Relaxed structures from a DFT study of the aqueous cleavage of the Si-H bond of Si(AsH2)(SiH3)(OH)-H (a cluster model of silicon with arsenic) by OH⁻; 3 further explicit waters

They can include metastable forms and fragments. Learned potentials proposed many of the starting structures.

The reactants' complex (1 As, 14 H, 5 O and 2 Si atoms, charge -1, singlet), relaxed in B3LYP-D4 in a continuum of water:
22
pbc="F F F"
O -0.095 -0.297 -0.316
Si 0.434 1.217 -0.513
Si -1.305 2.803 -0.44
As 2.042 1.764 1.188
H 1.179 1.408 -1.8
O 1.456 -3.752 0.072
O 0.799 -1.622 1.793
O -2.689 -0.688 0.071
O 0.45 -2.2 -2.049
H 1.118 -3.313 -0.74
H -2.349 2.597 -1.486
H -1.992 2.763 0.881
H -0.77 4.183 -0.619
H 2.173 3.218 0.741
H 0.985 2.093 2.239
H 1.29 -3.075 0.767
H 1.574 -1.124 2.096
H 0.454 -1.093 1.01
H -1.708 -0.532 -0.058
H -2.866 -0.398 0.978
H 0.219 -1.447 -1.42
H -0.4 -2.507 -2.396

The products' complex (1 As, 14 H, 5 O and 2 Si atoms, charge -1, singlet), relaxed in B3LYP-D4 in a continuum of water:
22
pbc="F F F"
O -1.266 1.256 0.342
Si 0.201 0.774 -0.3
Si 0.78 2.5 -1.795
As 1.73 0.717 1.555
H 0.127 -2.488 3.683
O 0.177 -0.671 -0.987
O -1.037 -2.544 0.363
O 0.14 -0.85 -3.613
O -2.247 -0.725 1.989
H -1.669 0.617 0.981
H 0.854 3.822 -1.108
H -0.18 2.651 -2.929
H 2.122 2.243 -2.39
H 2.973 0.646 0.673
H 1.821 2.233 1.711
H 0.508 -1.905 3.374
H -0.529 -1.851 -0.176
H -0.358 -3.064 0.817
H 0.133 -0.774 -2.609
H -0.671 -0.406 -3.899
H -1.827 -1.468 1.48
H -1.783 -0.714 2.84

An intermediate (1 As, 14 H, 5 O and 2 Si atoms, charge -1, singlet), relaxed in B3LYP-D4 in a continuum of water:
22
pbc="F F F"
O -0.891 0.917 -0.644
Si 0.514 -0.098 -1.02
Si 1.632 0.329 0.992
As 2.725 -1.606 -1.612
H 0.915 0.637 -2.251
O -0.455 -1.483 -1.218
O -1.683 -2.155 1.243
O -2.217 0.578 1.718
O -0.332 3.533 -0.005
H -1.574 0.936 -1.334
H 0.912 1.159 2.004
H 1.982 -0.954 1.665
H 2.914 1.031 0.7
H 2.394 -2.901 -0.862
H 2.129 -2.134 -2.921
H 0.067 -2.254 -1.49
H -1.944 -1.252 1.525
H -1.274 -2 0.364
H -3.144 0.811 1.563
H -1.762 0.752 0.855
H -0.538 2.594 -0.234
H -0.37 3.559 0.962

An intermediate (1 As, 14 H, 5 O and 2 Si atoms, charge -1, singlet), relaxed in B3LYP-D4 in a continuum of water:
22
pbc="F F F"
O -1.263 -0.293 -0.144
Si -0.359 0.409 1.045
Si -1.136 -0.347 3.124
As 1.938 -0.115 0.649
H -0.812 0.539 -2.329
O -0.506 2.06 1.014
O 1.106 -1.028 -2.784
O -0.319 -2.825 -1.096
O 0.05 2.749 -1.556
H -1.089 0.06 -1.114
H -2.565 0.001 3.358
H -0.999 -1.826 3.198
H -0.326 0.248 4.221
H 2.383 0.373 2.025
H 1.785 -1.56 1.11
H -0.278 2.459 0.132
H 0.361 -0.373 -2.632
H 1.806 -0.725 -2.182
H -0.757 -2.081 -0.634
H 0.25 -2.352 -1.742
H 1.005 2.75 -1.724
H -0.275 1.874 -1.938
